Relaxed structures: I4/mcm Nb5Si3(110) on P21/m Zn3Mo2O9(001)

3 cells of Nb5Si3(110) on 2 of Zn3Mo2O9(001), with [1-1-3] along [1-10]; the film is strained by +1.9% and +0.0% in the plane and −0.4% along its normal. The learned potential PET-MAD placed the film on the substrate, for up to three pairs of terminations. DFT then relaxed up to 6 Å on each side of the interface, with the rest of the substrate held and the rest of the film rigid, and the same atoms of each slab alone.

The interface (24 Mo, 60 Nb, 108 O, 36 Si and 36 Zn atoms), relaxed in r2SCAN+rVV10:
264
Lattice="7.0909 7.7214 0 -7.0909 7.7214 0 0 0 48" pbc="T T F"
O -1.775 3.381 6.77
O 1.771 4.559 6.846
O -1.775 11.102 6.77
O 1.771 12.281 6.846
Zn -3.547 3.959 6.927
Zn -0.001 3.959 6.928
Zn 3.543 3.959 6.927
Zn -0.001 11.681 6.928
O -1.779 7.882 7.897
O 5.312 7.882 7.897
Zn -1.775 2.074 8.201
O 0.332 2.291 8.2
Zn -1.775 9.796 8.201
O -3.879 10.012 8.201
O 0.332 10.013 8.2
O 3.212 10.012 8.201
O -3.216 5.458 8.412
O -0.333 5.463 8.407
O 3.875 5.458 8.412
Zn 1.77 5.648 8.449
O -0.333 13.184 8.407
Zn 1.77 13.369 8.449
O -5.319 7.57 8.604
O 1.772 7.57 8.604
Mo -1.776 6.405 8.84
Mo 5.315 6.405 8.84
Mo -5.319 9.286 8.942
Mo 1.772 9.286 8.942
O -1.774 2.199 10.167
O -1.774 9.92 10.167
O 1.773 5.049 10.329
O 1.773 12.77 10.329
O -1.774 6.799 10.55
O 5.317 6.798 10.55
O -5.32 9.523 10.676
O 1.771 9.523 10.676
Mo -1.773 2.426 11.902
Mo -1.773 10.147 11.902
Mo 1.773 5.428 12.039
Mo 1.773 13.149 12.039
O -1.773 4.16 12.196
O -1.773 11.881 12.196
Zn -1.773 6.088 12.37
Zn 5.318 6.088 12.37
O -3.886 6.386 12.479
O 0.34 6.386 12.479
O 3.205 6.386 12.479
O 0.34 14.108 12.479
O -0.341 1.674 12.644
Zn 1.773 1.994 12.604
O -3.205 9.396 12.644
O -0.341 9.396 12.644
O 3.886 9.396 12.644
Zn 1.773 9.715 12.604
O 1.773 3.917 12.947
O 1.773 11.638 12.947
Zn 0 0.067 14.126
O -1.773 7.024 14.079
O 5.318 7.024 14.079
Zn -3.545 7.788 14.126
Zn 0 7.788 14.126
Zn 3.545 7.788 14.126
O -5.318 8.552 14.172
O 1.773 8.552 14.172
O -1.773 3.938 15.304
O -1.773 11.659 15.304
Zn -1.773 5.861 15.647
Zn 5.318 5.861 15.647
O -3.886 6.18 15.607
O 0.341 6.18 15.607
O 3.205 6.18 15.607
O 0.341 13.901 15.607
O -0.34 1.468 15.772
O -3.205 9.19 15.772
O -0.34 9.19 15.772
O 3.886 9.19 15.772
Zn -5.318 9.488 15.882
Zn 1.773 9.488 15.882
O 1.773 3.695 16.055
O 1.773 11.416 16.055
Mo -1.773 2.427 16.212
Mo -1.773 10.148 16.212
Mo 1.773 5.429 16.349
Mo 1.773 13.15 16.349
O -1.773 5.999 17.583
O 5.318 5.999 17.583
O -5.318 8.886 17.739
O 1.773 8.886 17.739
O -1.773 2.796 17.931
O -1.773 10.517 17.931
O 1.773 5.683 18.087
O 1.773 13.404 18.087
Mo -1.773 6.253 19.321
Mo 5.318 6.253 19.321
Mo -5.318 9.255 19.457
Mo 1.773 9.255 19.457
O -1.773 7.987 19.614
O 5.318 7.987 19.614
Zn -1.773 2.194 19.788
Zn -1.773 9.915 19.788
O 0.34 2.492 19.898
O -3.886 10.214 19.898
O 0.34 10.214 19.898
O 3.205 10.214 19.898
Zn -5.318 5.821 20.023
Zn 1.773 5.821 20.023
O -3.205 5.502 20.063
O -0.341 5.502 20.063
O 3.886 5.502 20.063
O -0.341 13.223 20.063
O -5.318 7.744 20.366
O 1.773 7.744 20.366
O -1.773 3.13 21.498
Zn -3.545 3.894 21.544
Zn 0 3.894 21.544
Zn 3.545 3.894 21.544
O -1.773 10.852 21.498
Zn 0 11.615 21.544
O 1.773 4.658 21.59
O 1.773 12.379 21.59
O -1.773 7.765 22.722
O 5.318 7.765 22.722
O -3.895 9.858 22.778
O 0.388 10.004 22.801
O -0.407 5.306 22.992
O -0.399 13.06 23.047
O -3.239 5.337 23.105
Zn -1.754 9.692 23.094
O 0.323 2.289 23.193
Zn 1.745 5.633 23.2
O 3.245 9.901 23.214
Zn 1.76 13.412 23.173
Zn -1.765 2.106 23.265
O 3.889 5.306 23.302
O 1.519 7.523 23.357
Mo -1.784 6.228 23.569
Mo 5.343 6.276 23.687
O -5.397 7.518 23.678
Mo 1.675 9.233 23.717
Mo -5.248 9.275 23.759
O 1.788 12.354 24.794
O 1.305 4.624 24.854
O -1.745 3.049 25.128
O -1.475 9.896 25.074
O -1.699 6.488 25.306
O 5.767 6.447 25.425
O 3.112 6.998 25.443
O 1.194 9.546 25.407
O -4.754 9.649 25.389
Mo 2.017 5.712 26.038
Mo 1.723 13.105 26.374
Mo -0.435 10.051 26.524
O 0.588 6.747 26.626
O 3.315 4.437 26.691
O -4.045 6.7 26.695
O -0.004 2.062 26.836
O 3.771 9.582 26.772
O 0.061 11.81 26.793
Mo -1.704 2.873 26.917
Zn -3.993 9.993 27.066
Zn -1.978 6.476 27.175
Zn 3.711 7.68 27.175
Zn 5.572 6.121 27.39
O 2.611 11.823 27.625
O 0.621 14.249 27.737
O 0.78 9.111 27.839
O -1.677 4.548 27.886
O -1.706 9.898 27.897
Nb 0.947 7.088 28.547
Nb 0.767 2.016 28.608
Nb 2.815 4.668 28.601
Nb -4.384 7.234 28.64
Nb 2.755 9.836 28.578
Nb 0.888 12.325 28.776
Si -1.71 7.289 29.412
Nb -3.234 4.551 29.483
Si 5.33 9.444 29.451
Si -1.718 12.352 29.521
Nb -0.252 4.565 29.632
Nb -3.125 9.714 29.567
Nb -0.21 9.747 29.625
Nb 3.978 7.085 29.698
Nb -0.181 14.87 29.733
Si 1.852 3.321 30.673
Si 1.824 5.869 30.708
Si -5.247 8.496 30.743
Si 1.881 8.457 30.711
Si -5.187 5.912 30.767
Si 1.839 11.03 30.773
Nb -0.259 2.077 31.649
Nb -3.141 7.201 31.635
Nb -0.234 7.172 31.631
Nb 3.908 4.611 31.688
Nb 3.931 9.786 31.668
Nb -0.23 12.362 31.692
Si -1.73 4.601 31.799
Si -1.707 9.768 31.84
Si 5.401 7.216 31.884
Nb -4.226 4.62 32.785
Nb 0.805 4.604 32.774
Nb -6.289 7.196 32.786
Nb 2.874 7.171 32.775
Nb 0.812 9.731 32.782
Nb -4.222 9.779 32.77
Si 0.618 2.045 34.191
Nb -1.705 3.331 34.19
Si 3.062 4.616 34.19
Nb -1.704 5.906 34.19
Nb 5.386 5.905 34.19
Si -4.028 7.19 34.19
Si 0.618 7.193 34.191
Nb -1.705 8.479 34.19
Nb 5.387 8.48 34.19
Si 3.062 9.764 34.19
Nb -1.704 11.054 34.19
Si 0.618 12.34 34.191
Nb -4.239 4.62 35.637
Nb 0.827 4.616 35.637
Nb -6.263 7.19 35.637
Nb 2.852 7.194 35.637
Nb -4.239 9.768 35.637
Nb 0.827 9.763 35.637
Si -1.704 4.618 36.511
Si 5.387 7.191 36.511
Si -1.704 9.765 36.511
Nb -0.232 2.041 36.707
Nb 3.914 4.619 36.706
Nb -3.177 7.193 36.706
Nb -0.232 7.188 36.707
Nb 3.914 9.767 36.706
Nb -0.232 12.336 36.707
Si 1.841 3.33 37.755
Si -5.25 5.904 37.755
Si 1.841 5.905 37.754
Si -5.25 8.479 37.754
Si 1.841 8.478 37.755
Si 1.841 11.053 37.754
Nb -3.123 4.618 38.666
Nb -0.285 4.615 38.667
Nb 3.968 7.192 38.666
Nb -3.123 9.765 38.666
Nb -0.285 9.762 38.667
Nb -0.285 14.91 38.667
Si -1.706 2.041 38.872
Si -1.706 7.188 38.872
Si -1.706 12.336 38.872
Nb 0.802 2.042 39.883
Nb 2.876 4.617 39.886
Nb -4.215 7.191 39.886
Nb 0.802 7.19 39.883
Nb 2.876 9.765 39.886
Nb 0.802 12.338 39.883
Nb -1.707 3.322 41.11
Nb -1.705 5.911 41.111
Nb 5.384 5.896 41.11
Nb -1.707 8.469 41.11
Nb 5.386 8.485 41.111
Nb -1.705 11.059 41.111
Si -3.992 4.619 41.154
Si 0.58 4.616 41.156
Si -6.511 7.19 41.156
Si 3.099 7.193 41.154
Si -3.992 9.767 41.154
Si 0.58 9.764 41.156

The strained slab of I4/mcm Nb5Si3(110) alone (60 Nb and 36 Si atoms), relaxed in r2SCAN+rVV10:
96
Lattice="7.0909 7.7214 0 -7.0909 7.7214 0 0 0 25.6" pbc="T T F"
Nb 0.918 2.128 6.577
Nb 2.611 4.706 6.578
Nb -4.48 7.28 6.577
Nb 0.918 7.276 6.577
Nb 2.61 9.854 6.577
Nb 0.919 12.423 6.577
Si -1.781 2.131 7.12
Si -1.781 7.279 7.121
Si -1.781 12.426 7.12
Nb -3.281 4.705 7.567
Nb -0.281 4.706 7.567
Nb 3.81 7.279 7.567
Nb -3.281 9.852 7.567
Nb -0.281 9.854 7.567
Nb -0.281 15.001 7.567
Si 1.764 3.417 8.606
Si -5.327 5.991 8.606
Si 1.765 5.991 8.607
Si -5.326 8.565 8.607
Si 1.764 8.565 8.606
Si 1.765 11.139 8.607
Nb -0.343 2.13 9.482
Nb 3.872 4.704 9.483
Nb -3.219 7.278 9.483
Nb -0.343 7.277 9.483
Nb 3.872 9.852 9.483
Nb -0.343 12.425 9.483
Si -1.781 4.704 9.725
Si 5.309 7.278 9.725
Si -1.781 9.852 9.725
Nb -4.309 4.705 10.637
Nb 0.746 4.704 10.637
Nb -6.345 7.278 10.637
Nb 2.782 7.279 10.637
Nb -4.309 9.853 10.637
Nb 0.746 9.852 10.637
Si 0.542 2.132 12.056
Nb -1.781 3.418 12.056
Si 2.986 4.703 12.055
Nb -1.78 5.993 12.055
Nb 5.31 5.992 12.056
Si -4.105 7.277 12.055
Si 0.542 7.28 12.056
Nb -1.781 8.566 12.056
Nb 5.311 8.567 12.055
Si 2.986 9.851 12.055
Nb -1.78 11.141 12.055
Si 0.542 12.427 12.056
Nb -4.315 4.707 13.502
Nb 0.751 4.702 13.502
Nb -6.34 7.276 13.502
Nb 2.776 7.281 13.502
Nb -4.315 9.855 13.502
Nb 0.751 9.85 13.502
Si -1.781 4.704 14.376
Si 5.31 7.278 14.376
Si -1.781 9.852 14.376
Nb -0.308 2.127 14.572
Nb 3.837 4.706 14.571
Nb -3.254 7.28 14.571
Nb -0.308 7.275 14.572
Nb 3.837 9.854 14.571
Nb -0.308 12.423 14.572
Si 1.765 3.417 15.62
Si -5.326 5.991 15.62
Si 1.765 5.992 15.619
Si -5.326 8.566 15.619
Si 1.765 8.565 15.62
Si 1.765 11.139 15.619
Nb -3.199 4.705 16.531
Nb -0.361 4.702 16.532
Nb 3.892 7.278 16.531
Nb -0.361 9.849 16.532
Nb -3.199 9.852 16.531
Nb -0.361 14.997 16.532
Si -1.782 2.128 16.737
Si -1.782 7.275 16.737
Si -1.782 12.423 16.737
Nb 0.726 2.129 17.749
Nb 0.726 7.277 17.749
Nb 0.726 12.424 17.749
Nb 2.799 4.704 17.752
Nb -4.292 7.278 17.752
Nb 2.799 9.852 17.752
Nb -1.783 3.409 18.975
Si -4.069 4.706 19.019
Si 0.504 4.703 19.021
Nb -1.781 5.998 18.977
Nb 5.308 5.982 18.975
Si -6.587 7.277 19.021
Si 3.022 7.28 19.019
Nb -1.783 8.556 18.975
Nb 5.309 8.572 18.977
Si -4.069 9.854 19.019
Si 0.504 9.851 19.021
Nb -1.781 11.146 18.977

The interface (24 Mo, 60 Nb, 108 O, 36 Si and 36 Zn atoms), relaxed in r2SCAN+rVV10:
264
Lattice="7.0909 7.7214 0 -7.0909 7.7214 0 0 0 48" pbc="T T F"
O -1.772 7.924 6.654
O 5.319 7.924 6.654
O 0.253 2.396 7.007
O -3.299 5.528 7.006
O -0.247 5.529 7.009
O 3.792 5.528 7.006
O -3.799 10.116 7
O 0.253 10.117 7.007
O 3.292 10.116 7
O -0.247 13.25 7.009
Zn -1.775 2.044 7.186
O -5.32 7.71 7.234
O 1.771 7.71 7.234
Zn -1.775 9.766 7.186
Zn -5.32 5.798 7.347
Zn 1.771 5.798 7.347
Mo -1.773 6.35 7.449
Mo 5.317 6.35 7.449
Mo -5.318 9.425 7.642
Mo 1.773 9.425 7.642
O -1.781 2.271 9.078
O 1.778 5.024 9.105
O -1.781 9.992 9.078
O 1.778 12.745 9.105
O -1.776 6.626 9.19
O 5.315 6.626 9.19
O -5.315 9.541 9.401
O 1.776 9.54 9.401
Mo -1.772 2.496 10.807
Mo 1.774 5.426 10.817
Mo -1.772 10.218 10.807
Mo 1.774 13.148 10.817
O -1.766 4.222 11.105
Zn -1.773 6.159 11.085
Zn 5.318 6.159 11.085
O -1.766 11.943 11.105
O -3.886 6.393 11.232
O 0.344 6.393 11.23
O 3.205 6.393 11.232
O 0.344 14.114 11.23
Zn 1.773 1.985 11.35
Zn 1.773 9.707 11.35
O -0.33 1.722 11.494
O -3.213 9.448 11.503
O -0.33 9.443 11.494
O 3.878 9.448 11.503
O 1.773 3.917 11.717
O 1.773 11.638 11.717
O -1.773 7.024 12.849
O 5.318 7.024 12.849
Zn 0 0.067 12.895
Zn -3.545 7.788 12.895
Zn 0 7.788 12.895
Zn 3.545 7.788 12.895
O -5.318 8.552 12.942
O 1.773 8.552 12.942
O -1.773 3.938 14.074
O -1.773 11.659 14.074
Zn -1.773 5.861 14.417
Zn 5.318 5.861 14.417
O -3.886 6.18 14.377
O 0.341 6.18 14.377
O 3.205 6.18 14.377
O 0.341 13.901 14.377
O -0.34 1.468 14.542
O -3.205 9.19 14.542
O -0.34 9.19 14.542
O 3.886 9.19 14.542
Zn -5.318 9.488 14.652
Zn 1.773 9.488 14.652
O 1.773 3.695 14.825
O 1.773 11.416 14.825
Mo -1.773 2.427 14.982
Mo -1.773 10.148 14.982
Mo 1.773 5.429 15.119
Mo 1.773 13.15 15.119
O -1.773 5.999 16.353
O 5.318 5.999 16.353
O -5.318 8.886 16.509
O 1.773 8.886 16.509
O -1.773 2.796 16.7
O -1.773 10.517 16.7
O 1.773 5.683 16.857
O 1.773 13.404 16.857
Mo -1.773 6.253 18.09
Mo 5.318 6.253 18.09
Mo -5.318 9.255 18.227
Mo 1.773 9.255 18.227
O -1.773 7.987 18.384
O 5.318 7.987 18.384
Zn -1.773 2.194 18.558
Zn -1.773 9.915 18.558
O 0.34 2.492 18.668
O -3.886 10.214 18.668
O 0.34 10.214 18.668
O 3.205 10.214 18.668
O -3.205 5.502 18.833
O -0.341 5.502 18.833
O 3.886 5.502 18.833
Zn -5.318 5.821 18.793
Zn 1.773 5.821 18.793
O -0.341 13.223 18.833
O -5.318 7.744 19.136
O 1.773 7.744 19.136
O -1.773 3.13 20.268
Zn -3.545 3.894 20.314
Zn 0 3.894 20.314
Zn 3.545 3.894 20.314
O -1.773 10.852 20.268
Zn 0 11.615 20.314
O 1.773 4.658 20.36
O 1.773 12.379 20.36
O -1.773 7.765 21.492
O 5.318 7.765 21.492
Zn -1.773 1.967 21.835
O 0.341 2.286 21.795
Zn -1.773 9.688 21.835
O -3.886 10.008 21.795
O 0.341 10.008 21.795
O 3.205 10.008 21.795
O -3.205 5.296 21.961
O -0.34 5.296 21.961
O 3.886 5.296 21.961
O -0.34 13.017 21.961
Zn 1.773 5.594 22.07
Zn 1.773 13.316 22.07
O -5.318 7.522 22.244
O 1.773 7.522 22.244
Mo -1.773 6.254 22.401
Mo 5.318 6.254 22.401
Mo -5.318 9.256 22.538
Mo 1.773 9.256 22.538
O -1.634 10.441 23.604
O 1.861 12.34 23.78
O -2.106 2.304 23.882
O -1.39 6.645 24.079
O 5.131 6.592 24.081
O 1.708 9.622 24.249
O -5.317 9.517 24.273
O -3.87 6.99 24.763
O 1.75 4.667 25.074
Mo -4.981 5.649 25.188
O 0.676 14.375 25.227
Mo -1.58 10.585 25.348
Mo -2.259 2.898 25.54
O -2.707 4.651 25.471
O 2.535 7.464 25.722
Zn 1.235 3.013 25.804
O -3.207 10.29 25.932
O -1.062 12.186 25.854
Zn -1.156 14.105 25.851
Zn -1.562 6.312 26.032
Zn -4.086 8.492 25.957
Zn 1.577 9.247 26.112
O -0.544 9.286 26.066
O -0.67 3.058 26.236
Mo 1.877 5.941 26.371
O 5.454 8.109 26.423
O 3.511 10.012 26.681
O 1.935 12.548 26.828
O -5.56 9.223 26.951
O 0.256 6.623 27.054
O -2.735 7.472 27.083
Zn 3.924 7.431 27.404
Zn -0.261 0.659 27.695
O 1.481 4.164 27.913
Zn -1.305 8.843 27.951
O 1.356 9.394 28.027
Nb 3.215 4.987 28.748
Nb 3.294 9.938 28.85
Nb 1.658 12.686 28.795
Nb 1.76 2.216 28.852
Nb -3.567 7.367 28.895
Nb 1.413 7.441 28.925
Si -1.077 2.31 29.597
Si -1.062 12.596 29.55
Si -1.039 7.025 29.791
Nb 0.418 10.087 29.84
Nb 0.456 4.652 29.852
Nb -2.524 4.74 29.995
Nb 4.566 7.498 30.005
Nb -2.524 10.114 29.995
Nb -6.631 7.362 30.057
Si 2.458 6.13 30.925
Si 2.469 11.289 30.929
Si 2.52 3.585 30.981
Si -4.567 6.097 30.987
Si -4.565 8.695 30.97
Si 2.462 8.712 30.996
Nb 0.41 2.263 31.887
Nb -2.505 7.408 31.938
Nb 0.401 7.416 31.913
Nb 4.573 9.988 31.901
Nb -2.511 12.608 31.888
Nb 0.397 12.561 31.905
Si -1.025 4.849 32.108
Si -1.024 9.955 32.111
Si 6.031 7.421 32.155
Nb -3.562 4.814 33.022
Nb 1.482 4.843 33.012
Nb -5.625 7.405 33.037
Nb 3.517 7.4 33.012
Nb -3.565 9.994 33.043
Nb 1.475 10.005 33.027
Si 1.271 2.264 34.449
Nb -1.052 3.551 34.449
Si 3.715 4.836 34.449
Nb -1.051 6.126 34.449
Si -3.375 7.41 34.449
Si 1.271 7.412 34.449
Nb -1.052 8.698 34.449
Nb 6.04 8.699 34.449
Si 3.715 9.983 34.449
Nb -1.051 11.273 34.449
Si 1.271 12.56 34.449
Nb -1.052 13.846 34.449
Nb -3.586 4.84 35.895
Nb 1.481 4.835 35.895
Nb -5.61 7.409 35.895
Nb 3.505 7.413 35.895
Nb -3.586 9.987 35.895
Nb 1.481 9.983 35.895
Si -1.051 4.837 36.769
Si 6.04 7.411 36.769
Si -1.051 9.985 36.769
Nb 0.421 2.26 36.965
Nb -2.524 7.413 36.964
Nb 0.421 7.408 36.965
Nb 4.567 9.986 36.964
Nb -2.524 12.56 36.964
Nb 0.421 12.555 36.965
Si 2.494 3.55 38.013
Si -4.597 6.124 38.013
Si 2.494 6.124 38.013
Si -4.597 8.698 38.013
Si 2.494 8.697 38.013
Si 2.494 11.272 38.013
Nb -2.47 4.837 38.924
Nb 0.368 4.834 38.926
Nb -6.723 7.408 38.926
Nb 4.621 7.411 38.924
Nb -2.47 9.985 38.924
Nb 0.368 9.982 38.926
Si -1.052 2.26 39.13
Si -1.053 7.408 39.13
Si -1.053 12.555 39.13
Nb 1.455 2.262 40.142
Nb 3.529 4.837 40.145
Nb -3.562 7.411 40.145
Nb 1.455 7.409 40.142
Nb 3.529 9.984 40.145
Nb 1.455 12.557 40.142
Nb -1.054 3.541 41.368
Si -3.339 4.839 41.412
Si 1.233 4.836 41.414
Nb -1.052 6.131 41.37
Si -5.858 7.409 41.414
Si 3.752 7.412 41.412
Nb -1.054 8.689 41.368
Nb 6.039 8.704 41.37
Si -3.339 9.986 41.412
Si 1.233 9.983 41.414
Nb -1.052 11.278 41.37
Nb -1.054 13.836 41.368

The interface (24 Mo, 60 Nb, 108 O, 36 Si and 36 Zn atoms), relaxed in r2SCAN+rVV10:
264
Lattice="7.0909 7.7214 0 -7.0909 7.7214 0 0 0 50.4" pbc="T T F"
O 1.774 5.267 7.444
O 1.774 12.989 7.444
O -1.781 9.526 7.506
O 5.31 9.526 7.506
O -1.771 4.227 8.948
O -1.771 11.948 8.948
Mo -1.774 2.444 9.063
Mo 1.773 5.644 9.082
Mo -1.774 10.166 9.063
Mo 1.773 13.365 9.082
O -3.783 6.542 9.489
O 0.24 6.542 9.488
O 3.308 6.542 9.489
O 0.24 14.264 9.488
Zn -1.774 5.953 9.659
Zn 5.317 5.953 9.659
O -0.256 1.854 9.88
O -3.289 9.577 9.886
O -0.256 9.576 9.88
O 3.802 9.577 9.886
O 1.773 4.128 10.02
O 1.773 11.849 10.02
Zn 1.772 2.271 10.124
Zn 1.772 9.992 10.124
Zn -0.015 0.112 11.189
Zn -3.535 7.827 11.191
Zn -0.015 7.834 11.189
Zn 3.556 7.827 11.191
O -1.773 7.033 11.254
O 5.318 7.033 11.254
O -5.317 8.544 11.383
O 1.773 8.544 11.383
O -1.775 3.938 12.452
O -1.775 11.659 12.452
Zn -1.774 5.869 12.818
Zn 5.317 5.869 12.818
O -3.89 6.163 12.757
O 0.345 6.164 12.759
O 3.201 6.163 12.757
O 0.345 13.886 12.759
O -0.343 1.477 12.939
O -3.202 9.194 12.944
O -0.343 9.199 12.939
O 3.889 9.194 12.944
Zn -5.318 9.476 13.084
Zn 1.773 9.476 13.084
O 1.773 3.695 13.217
O 1.773 11.416 13.217
Mo -1.773 2.427 13.374
Mo -1.773 10.148 13.374
Mo 1.773 5.429 13.51
Mo 1.773 13.15 13.51
O -1.773 5.999 14.744
O 5.318 5.999 14.744
O -5.318 8.886 14.9
O 1.773 8.886 14.9
O -1.773 2.796 15.092
O -1.773 10.517 15.092
O 1.773 5.683 15.248
O 1.773 13.404 15.248
Mo -1.773 6.253 16.482
Mo 5.318 6.253 16.482
Mo -5.318 9.255 16.619
Mo 1.773 9.255 16.619
O -1.773 7.987 16.776
O 5.318 7.987 16.776
Zn -1.773 2.194 16.949
Zn -1.773 9.915 16.949
O 0.34 2.492 17.059
O -3.886 10.214 17.059
O 0.34 10.214 17.059
O 3.205 10.214 17.059
O -3.205 5.502 17.224
O -0.341 5.502 17.224
O 3.886 5.502 17.224
Zn -5.318 5.821 17.184
Zn 1.773 5.821 17.184
O -0.341 13.223 17.224
O -5.318 7.744 17.527
O 1.773 7.744 17.527
O -1.773 3.13 18.659
Zn -3.545 3.894 18.705
Zn 0 3.894 18.705
Zn 3.545 3.894 18.705
O -1.773 10.852 18.659
Zn 0 11.615 18.705
O 1.773 4.658 18.752
O 1.773 12.379 18.752
O -1.773 7.765 19.884
O 5.318 7.765 19.884
Zn -1.773 1.967 20.227
O 0.341 2.286 20.187
Zn -1.773 9.688 20.227
O -3.886 10.008 20.187
O 0.341 10.008 20.187
O 3.205 10.008 20.187
O -3.205 5.296 20.352
O -0.34 5.296 20.352
O 3.886 5.296 20.352
O -0.34 13.017 20.352
Zn 1.773 5.594 20.461
Zn 1.773 13.316 20.461
O -5.318 7.522 20.635
O 1.773 7.522 20.635
Mo -1.773 6.254 20.792
Mo 5.318 6.254 20.792
Mo -5.318 9.256 20.929
Mo 1.773 9.256 20.929
O -1.773 2.105 22.162
O -1.773 9.826 22.162
O 1.773 4.992 22.319
O 1.773 12.713 22.319
O -1.773 6.623 22.51
O 5.318 6.623 22.51
O -5.318 9.51 22.667
O 1.773 9.51 22.667
Mo -1.773 2.359 23.9
Mo -1.773 10.081 23.9
O -1.801 4.113 24.03
Mo 1.773 5.361 24.037
Mo 1.773 13.082 24.037
O -1.777 11.812 24.226
Zn -1.807 6.027 24.326
Zn 5.339 6.02 24.357
O 0.34 6.31 24.44
O -3.921 6.378 24.382
O 0.345 14.062 24.423
O 3.203 6.318 24.499
Zn 1.752 9.666 24.549
O -0.329 1.574 24.624
O 3.872 9.32 24.605
Zn 1.774 1.944 24.656
O -3.21 9.351 24.656
O -0.34 9.367 24.651
O 1.763 3.874 24.983
O 1.795 11.584 25.008
O -1.767 7.033 25.958
O 5.318 6.877 26.108
Zn 0.017 7.615 26.127
Zn -7.078 7.726 26.09
Zn -3.554 7.709 26.137
Zn 3.578 7.699 26.065
O 1.739 8.427 26.058
O -5.284 8.568 26.305
O -1.579 3.411 26.621
O -3.674 5.863 27.096
Zn -1.758 5.364 27.246
O 0.419 13.75 27.239
O 0.105 6.05 27.501
Zn 1.889 9.715 27.456
O 3.81 9.076 27.576
Zn -1.653 13.371 27.66
Mo -1.869 2.352 28.046
O 3.421 6.025 28.001
Mo 1.912 13.139 27.992
O -0.461 1.225 28.115
O -0.916 11.638 28.112
O 1.56 3.5 28.18
Mo 1.634 5.329 28.208
Zn -5.57 9.14 28.207
O 2.304 11.343 28.32
O -2.688 8.992 28.496
O 0.3 9.124 28.467
O -2.147 4.114 28.853
O -4.854 7.272 28.876
Mo -1.309 10.163 29.053
O 1.564 6.812 29.597
O -3.124 11.618 29.591
Nb 3.447 5.956 30.197
Nb -3.562 8.464 30.216
Nb 3.456 11.279 30.203
Nb 1.883 3.453 30.257
Nb 1.18 8.792 30.251
Nb -5.456 6.214 30.488
Si -0.981 13.975 30.993
Si -0.874 3.513 31.092
Nb 0.529 5.966 31.239
Si -1.121 8.5 31.24
Nb 0.446 1.059 31.449
Nb 4.614 8.749 31.356
Nb -2.462 11.181 31.429
Nb 0.363 11.396 31.444
Nb -2.436 5.983 31.475
Si 2.57 7.38 32.322
Si 2.48 9.966 32.3
Si 2.566 4.809 32.426
Si -4.5 9.884 32.406
Si 2.57 12.465 32.406
Si -4.522 7.375 32.475
Nb -2.431 3.439 33.306
Nb 4.666 6.062 33.325
Nb 0.466 8.631 33.337
Nb 0.518 3.481 33.38
Nb -2.468 8.615 33.421
Nb 0.466 13.798 33.371
Si -0.927 6.07 33.559
Si 6.075 8.597 33.564
Si -0.986 11.191 33.612
Nb 3.555 8.65 34.407
Nb -3.481 6.021 34.491
Nb 1.572 6.12 34.466
Nb -5.57 8.653 34.499
Nb -3.516 11.211 34.487
Nb 1.535 11.193 34.462
Nb -0.985 2.199 35.898
Si 1.337 3.485 35.899
Nb -0.986 4.771 35.899
Si 3.781 6.056 35.898
Nb -0.985 7.346 35.898
Nb 6.105 7.345 35.899
Si -3.31 8.63 35.898
Si 1.337 8.633 35.899
Nb -0.986 9.919 35.899
Si 3.781 11.204 35.898
Nb -0.985 12.494 35.898
Si 1.337 13.78 35.899
Nb -3.52 6.06 37.345
Nb 1.546 6.056 37.345
Nb -5.545 8.629 37.345
Nb 3.571 8.634 37.345
Nb -3.52 11.208 37.345
Nb 1.546 11.203 37.345
Si -0.986 6.058 38.219
Si 6.105 8.631 38.219
Si -0.986 11.205 38.219
Nb -2.458 3.486 38.414
Nb 0.487 3.481 38.415
Nb 4.632 6.059 38.414
Nb -2.458 8.633 38.414
Nb 0.487 8.628 38.415
Nb 0.487 13.776 38.415
Si 2.56 4.77 39.463
Si -4.531 7.344 39.463
Si 2.56 7.345 39.463
Si -4.531 9.919 39.463
Si 2.56 9.918 39.463
Si 2.56 12.492 39.463
Nb 0.434 0.907 40.376
Nb -2.404 6.058 40.374
Nb 0.434 6.055 40.376
Nb 4.687 8.632 40.374
Nb -2.404 11.205 40.374
Nb 0.434 11.202 40.376
Si -0.987 3.481 40.58
Si -0.987 8.628 40.58
Si -0.987 13.776 40.58
Nb 1.521 3.482 41.592
Nb 3.595 6.057 41.595
Nb -3.496 8.631 41.595
Nb 1.521 8.63 41.592
Nb 3.595 11.205 41.595
Nb 1.521 13.777 41.592
Nb -0.986 2.204 42.82
Nb -0.988 4.762 42.818
Nb 6.103 7.336 42.818
Nb -0.986 7.351 42.82
Nb -0.988 9.909 42.818
Nb -0.986 12.499 42.82
Si -3.273 6.059 42.862
Si 1.299 6.056 42.864
Si -5.792 8.63 42.864
Si 3.818 8.633 42.862
Si -3.273 11.207 42.862
Si 1.299 11.204 42.864
